Relaxed structures: Cmcm CaSO4(001) on F-43m GaP(110)

4 cells of CaSO4(001) on 4 of GaP(110), with [1-30] along [1-1-1]; the film is strained by +2.4% and −4.9% in the plane and +0.9% along its normal. The learned potential PET-MAD placed the film on the substrate, for up to three pairs of terminations. DFT then relaxed up to 6 Å on each side of the interface, with the rest of the substrate held and the rest of the film rigid, and the same atoms of each slab alone.

The interface (24 Ca, 40 Ga, 96 O, 40 P and 24 S atoms), relaxed in r2SCAN+rVV10:
224
Lattice="7.6854 5.4344 0 -7.6854 5.4344 0 0 0 53.76" pbc="T T F"
P -0.006 1.202 6.81
P -3.849 6.637 6.81
P -0.006 6.637 6.81
P 3.837 6.637 6.81
Ga -1.927 2.338 7.41
Ga 1.916 2.338 7.41
Ga -1.927 7.773 7.41
Ga 1.915 7.773 7.41
Ga -0.001 0.001 8.859
P -5.766 4.078 8.945
P -1.923 4.078 8.945
P 1.919 4.078 8.945
P 5.762 4.078 8.945
Ga -3.843 5.435 8.859
Ga -0.001 5.435 8.859
Ga 3.842 5.435 8.859
P -0.001 1.336 10.837
P -3.843 6.77 10.837
P -0.001 6.77 10.837
P 3.842 6.77 10.837
Ga -1.92 2.704 10.874
Ga 1.922 2.704 10.874
Ga -1.92 8.138 10.874
Ga 1.922 8.138 10.874
Ga 0 0 12.773
P -5.764 4.076 12.773
P -1.921 4.076 12.773
P 1.921 4.076 12.773
P 5.764 4.076 12.773
Ga -3.843 5.434 12.773
Ga 0 5.434 12.773
Ga 3.843 5.434 12.773
P 0 1.359 14.694
Ga -1.921 2.717 14.694
Ga 1.921 2.717 14.694
P -3.843 6.793 14.694
P 0 6.793 14.694
P 3.843 6.793 14.694
Ga -1.921 8.152 14.694
Ga 1.921 8.152 14.694
Ga 0 0 16.615
P -5.764 4.076 16.615
P -1.921 4.076 16.615
P 1.921 4.076 16.615
P 5.764 4.076 16.615
Ga -3.843 5.434 16.615
Ga 0 5.434 16.615
Ga 3.843 5.434 16.615
P 0 1.359 18.537
Ga -1.921 2.717 18.537
Ga 1.921 2.717 18.537
P -3.843 6.793 18.537
P 0 6.793 18.537
P 3.843 6.793 18.537
Ga -1.921 8.152 18.537
Ga 1.921 8.152 18.537
Ga -7.679 5.43 20.442
Ga -3.855 5.414 20.445
Ga 0.014 5.42 20.445
Ga 3.839 5.433 20.446
P -1.92 9.502 20.449
P 1.93 4.048 20.489
P -1.919 4.067 20.473
P 1.913 9.478 20.491
P -0.006 1.387 22.37
P -3.838 6.777 22.378
P 0.004 6.773 22.39
P 3.847 6.831 22.375
Ga -1.923 8.135 22.376
Ga 1.942 2.715 22.473
Ga -1.919 2.757 22.456
Ga 1.905 8.171 22.498
Ga 3.882 5.062 23.856
Ga -0.029 10.492 23.863
Ga 0.009 5.04 23.952
Ga -3.838 5.103 23.999
P -1.922 9.291 24.403
P -1.929 3.903 24.538
P 1.978 3.946 24.512
P 1.893 9.409 24.535
O -3.418 5.941 26.891
O 2.394 7.222 26.939
O 0.348 3.185 27.005
O 6.212 4.731 27.043
S -4.311 5.758 28.044
O -5.467 6.695 27.99
O 0.33 8.059 27.969
O -2.956 8.491 28.01
Ca 2.354 3.708 28.112
O -4.876 4.388 28.074
S 5.3 4.42 28.142
O 0.843 5.738 28.062
S 1.461 7.089 28.055
O -1.097 1.687 28.247
S -0.497 3.04 28.187
O -1.626 4.014 28.182
O 4.145 5.358 28.161
Ca -1.475 6.459 28.174
Ca 4.286 7.807 28.19
Ca 0.466 10.488 28.221
O -3.524 5.995 29.282
O 2.212 7.311 29.319
O 0.358 3.254 29.382
O 6.083 4.51 29.399
O -3.085 2.519 30.481
O 2.712 3.852 30.467
O -6.906 5.236 30.481
O -1.147 6.599 30.471
Ca -3.169 6.088 31.647
O -1.104 1.744 31.665
S -2.222 2.712 31.665
Ca 0.677 3.375 31.671
O -1.656 4.073 31.663
S 3.551 4.057 31.664
O -4.938 4.454 31.673
Ca 6.433 4.734 31.679
S -6.053 5.425 31.673
O 4.115 5.421 31.663
O 0.819 5.814 31.669
O -5.484 6.785 31.675
S -0.295 6.787 31.667
Ca 2.593 7.434 31.654
O 0.275 8.146 31.67
O -3.015 8.524 31.692
O -3.08 2.518 32.849
O 2.684 3.877 32.849
O -6.923 5.235 32.849
O -1.158 6.594 32.849
O 0.33 3.217 34.005
O 6.094 4.576 34.005
O -3.512 5.934 34.005
O 2.252 7.293 34.005
O -1.156 1.722 35.184
Ca -3.438 2.438 35.184
S -0.539 3.069 35.186
Ca 2.326 3.797 35.184
O -1.625 4.075 35.181
O -4.998 4.439 35.184
S 5.225 4.428 35.186
Ca -7.28 5.155 35.184
O 4.139 5.434 35.181
S -4.382 5.786 35.186
O 0.766 5.798 35.184
Ca -1.516 6.514 35.184
O -5.467 6.793 35.181
S 1.382 7.145 35.186
O 0.297 8.151 35.181
O -3.077 8.515 35.184
O 0.333 3.22 36.365
O 6.097 4.579 36.365
O -3.51 5.937 36.365
O 2.254 7.296 36.365
O -3.078 2.519 37.521
O 2.686 3.878 37.521
O -6.921 5.237 37.521
O -1.156 6.595 37.521
O -1.127 1.667 38.698
S -2.21 2.673 38.701
Ca 0.688 3.3 38.7
O -1.595 4.019 38.7
S 3.554 4.032 38.701
O -4.97 4.385 38.698
Ca 6.452 4.659 38.7
S -6.053 5.391 38.701
O 4.169 5.378 38.7
O 0.794 5.743 38.698
Ca -3.154 6.017 38.7
O -5.438 6.736 38.7
S -0.289 6.749 38.701
Ca 2.61 7.376 38.7
O 0.326 8.095 38.7
O -3.048 8.46 38.698
O -3.08 2.518 39.88
O 2.684 3.877 39.88
O -6.923 5.235 39.88
O -1.158 6.594 39.88
O 0.33 3.217 41.037
O 6.094 4.576 41.037
O -3.512 5.934 41.037
O 2.252 7.293 41.037
O -1.105 1.668 42.215
S -0.538 3.028 42.215
Ca 2.341 3.728 42.229
O -1.653 3.998 42.207
O -4.947 4.385 42.215
S 5.226 4.387 42.215
O 4.111 5.357 42.207
S -4.38 5.746 42.215
O 0.817 5.744 42.215
Ca -1.502 6.445 42.229
O -5.496 6.716 42.207
S 1.384 7.104 42.215
Ca 4.262 7.803 42.229
O 0.268 8.074 42.207
O -3.026 8.461 42.215
Ca 0.419 10.521 42.229
O 0.312 3.223 43.409
O 6.076 4.582 43.409
O -3.531 5.94 43.409
O 2.233 7.299 43.409
O -3.055 2.498 44.549
O 2.709 3.857 44.549
O -6.898 5.215 44.549
O -1.134 6.574 44.549
Ca 0.66 3.361 45.694
Ca 6.424 4.719 45.694
Ca -3.183 6.078 45.694
Ca 2.581 7.436 45.694
O -1.127 1.731 45.829
S -2.27 2.687 45.801
O -1.676 4.045 45.809
S 3.494 4.045 45.801
O -4.969 4.448 45.829
S -6.113 5.404 45.801
O 4.088 5.404 45.809
O 0.795 5.807 45.829
O -5.519 6.763 45.809
S -0.349 6.762 45.801
O 0.245 8.121 45.809
O -3.048 8.524 45.829
O -3.172 2.495 46.935
O 2.592 3.853 46.935
O -7.014 5.212 46.935
O -1.25 6.571 46.935

The strained slab of Cmcm CaSO4(001) alone (24 Ca, 96 O and 24 S atoms), relaxed in r2SCAN+rVV10:
144
Lattice="7.6854 5.4344 0 -7.6854 5.4344 0 0 0 33.6" pbc="T T F"
O 0.436 3.234 6.809
O 6.2 4.593 6.809
O -3.407 5.952 6.809
O 2.357 7.31 6.809
O -1.054 1.683 7.942
S -0.462 3.043 7.946
O -1.607 3.998 7.917
O -4.897 4.4 7.942
S 5.302 4.402 7.946
O 4.157 5.357 7.917
S -4.304 5.761 7.946
O 0.867 5.759 7.942
O -5.449 6.715 7.917
S 1.46 7.119 7.946
O 0.315 8.074 7.917
O -2.976 8.476 7.942
Ca 2.37 3.724 8.049
Ca -1.472 6.442 8.049
Ca 4.292 7.8 8.049
Ca 0.449 10.518 8.049
O 0.326 3.234 9.194
O 6.09 4.593 9.194
O -3.517 5.951 9.194
O 2.247 7.31 9.194
O -3.059 2.52 10.333
O 2.705 3.879 10.333
O -6.902 5.238 10.333
O -1.138 6.596 10.333
O -1.091 1.744 11.531
S -2.207 2.715 11.525
Ca 0.679 3.376 11.515
O -1.64 4.076 11.524
S 3.557 4.073 11.525
O -4.934 4.462 11.531
Ca 6.443 4.735 11.515
S -6.05 5.432 11.525
O 4.124 5.434 11.523
O 0.83 5.82 11.531
Ca -3.163 6.093 11.515
O -5.483 6.793 11.523
S -0.286 6.79 11.525
Ca 2.601 7.452 11.515
O 0.281 8.152 11.523
O -3.012 8.537 11.531
O -3.072 2.526 12.706
O 2.693 3.885 12.706
O -6.914 5.243 12.706
O -1.15 6.602 12.706
O 0.338 3.225 13.862
O 6.103 4.584 13.862
O -3.504 5.942 13.862
O 2.26 7.301 13.862
O -1.147 1.73 15.041
Ca -3.43 2.446 15.041
S -0.531 3.077 15.043
Ca 2.335 3.805 15.041
O -1.616 4.084 15.038
O -4.99 4.448 15.041
S 5.233 4.436 15.043
Ca -7.272 5.163 15.041
O 4.148 5.442 15.038
S -4.374 5.795 15.043
O 0.774 5.806 15.041
Ca -1.508 6.522 15.041
O -5.459 6.801 15.038
S 1.39 7.153 15.043
O 0.305 8.159 15.038
O -3.069 8.524 15.041
O 0.341 3.228 16.222
O 6.105 4.587 16.222
O -3.502 5.946 16.222
O 2.262 7.304 16.222
O -3.07 2.528 17.378
O 2.695 3.886 17.378
O -6.912 5.245 17.378
O -1.148 6.604 17.378
O -1.119 1.676 18.555
S -2.202 2.682 18.558
Ca 0.696 3.308 18.558
O -1.587 4.027 18.557
S 3.562 4.04 18.558
O -4.962 4.393 18.555
Ca 6.461 4.667 18.558
S -6.045 5.399 18.558
O 4.177 5.386 18.557
O 0.803 5.751 18.555
Ca -3.146 6.026 18.558
O -5.43 6.745 18.557
S -0.281 6.757 18.558
Ca 2.618 7.384 18.558
O 0.334 8.103 18.557
O -3.04 8.469 18.555
O -3.072 2.526 19.737
O 2.693 3.885 19.737
O -6.914 5.243 19.737
O -1.15 6.602 19.737
O 0.338 3.225 20.894
O 6.103 4.584 20.894
O -3.504 5.942 20.894
O 2.26 7.301 20.894
O -1.096 1.676 22.072
S -0.529 3.037 22.072
Ca 2.349 3.736 22.086
O -1.645 4.007 22.064
O -4.939 4.393 22.072
S 5.235 4.395 22.072
O 4.119 5.365 22.064
S -4.372 5.754 22.072
O 0.825 5.752 22.072
Ca -1.494 6.453 22.086
O -5.488 6.724 22.064
S 1.392 7.112 22.072
Ca 4.27 7.812 22.086
O 0.277 8.082 22.064
O -3.018 8.469 22.072
Ca 0.427 10.529 22.086
O 0.32 3.231 23.266
O 6.084 4.59 23.266
O -3.523 5.948 23.266
O 2.241 7.307 23.266
O -3.047 2.506 24.406
O 2.717 3.865 24.406
O -6.89 5.223 24.406
O -1.126 6.582 24.406
Ca 0.668 3.369 25.551
Ca 6.432 4.728 25.551
Ca -3.175 6.086 25.551
Ca 2.589 7.445 25.551
O -1.118 1.739 25.686
S -2.262 2.695 25.658
O -1.668 4.054 25.666
S 3.502 4.053 25.658
O -4.961 4.457 25.686
S -6.105 5.412 25.658
O 4.096 5.412 25.666
O 0.803 5.815 25.686
O -5.511 6.771 25.666
S -0.341 6.771 25.658
O 0.254 8.129 25.666
O -3.04 8.532 25.686
O -3.163 2.503 26.792
O 2.601 3.861 26.792
O -7.006 5.22 26.792
O -1.242 6.579 26.792
